Relaxed structures: BaTl2MoWO8

In BaTl2MoWO8, every Ba atom was replaced by Ca, Sr or Pb. Each began in the structure of BaTl2MoWO8, and the atoms and the lattice relaxed within its symmetry.

CaTl2MoWO8 (R3m), unstable to distortion according to a learned potential, relaxed in PBEsol (VASP):
{"group": "R3m", "cell": {"a": 5.992, "c": 21.057}, "sites": [["Ca", "3a", 0, 0, 0], ["Mo", "3a", 0, 0, 0.3886], ["O", "3a", 0, 0, 0.3061], ["O", "3a", 0, 0, 0.6947], ["O", "9b", 0.0015, 0.5007, 0.2526], ["O", "9b", 0.1692, 0.3385, 0.0807], ["Tl", "3a", 0, 0, 0.1835], ["Tl", "3a", 0, 0, 0.816], ["W", "3a", 0, 0, 0.6112]]}

CaTl2MoWO8 (R3m), unstable to distortion according to a learned potential, relaxed in r2SCAN (VASP):
{"group": "R3m", "cell": {"a": 6.019, "c": 21.266}, "sites": [["Ca", "3a", 0, 0, 0], ["Mo", "3a", 0, 0, 0.6113], ["O", "3a", 0, 0, 0.3062], ["O", "3a", 0, 0, 0.6931], ["O", "9b", 0.0066, 0.5033, 0.2528], ["O", "9b", 0.1684, 0.3368, 0.0806], ["Tl", "3a", 0, 0, 0.1858], ["Tl", "3a", 0, 0, 0.8147], ["W", "3a", 0, 0, 0.3888]]}

SrTl2MoWO8 (R3m), unstable to distortion according to a learned potential, relaxed in PBEsol (VASP):
{"group": "R3m", "cell": {"a": 6.013, "c": 21.441}, "sites": [["Mo", "3a", 0, 0, 0.3954], ["O", "3a", 0, 0, 0.3136], ["O", "3a", 0, 0, 0.6871], ["O", "9b", 0.0046, 0.5023, 0.2455], ["O", "9b", 0.1709, 0.3417, 0.0877], ["Sr", "3a", 0, 0, 0.0002], ["Tl", "3a", 0, 0, 0.1902], ["Tl", "3a", 0, 0, 0.8095], ["W", "3a", 0, 0, 0.6045]]}

SrTl2MoWO8 (R3m), unstable to distortion according to a learned potential, relaxed in r2SCAN (VASP):
{"group": "R3m", "cell": {"a": 6.047, "c": 21.637}, "sites": [["Mo", "3a", 0, 0, 0.3953], ["O", "3a", 0, 0, 0.3142], ["O", "3a", 0, 0, 0.6865], ["O", "9b", 0.0069, 0.5035, 0.2458], ["O", "9b", 0.1718, 0.3436, 0.0874], ["Sr", "3a", 0, 0, 0.0001], ["Tl", "3a", 0, 0, 0.191], ["Tl", "3a", 0, 0, 0.8087], ["W", "3a", 0, 0, 0.6046]]}

PbTl2MoWO8 (R3m), unstable to distortion according to a learned potential, relaxed in PBEsol (VASP):
{"group": "R3m", "cell": {"a": 6.048, "c": 21.37}, "sites": [["Mo", "3a", 0, 0, 0.6054], ["O", "3a", 0, 0, 0.3121], ["O", "3a", 0, 0, 0.6871], ["O", "9b", 0.0099, 0.505, 0.2459], ["O", "9b", 0.1698, 0.3396, 0.0876], ["Pb", "3a", 0, 0, 0.9998], ["Tl", "3a", 0, 0, 0.1904], ["Tl", "3a", 0, 0, 0.8101], ["W", "3a", 0, 0, 0.3947]]}

PbTl2MoWO8 (R3m), unstable to distortion according to a learned potential, relaxed in r2SCAN (VASP):
{"group": "R3m", "cell": {"a": 6.075, "c": 21.584}, "sites": [["Mo", "3a", 0, 0, 0.6052], ["O", "3a", 0, 0, 0.313], ["O", "3a", 0, 0, 0.6862], ["O", "9b", 0.0115, 0.5058, 0.2459], ["O", "9b", 0.1708, 0.3416, 0.0873], ["Pb", "3a", 0, 0, 0.0003], ["Tl", "3a", 0, 0, 0.1916], ["Tl", "3a", 0, 0, 0.8093], ["W", "3a", 0, 0, 0.3948]]}
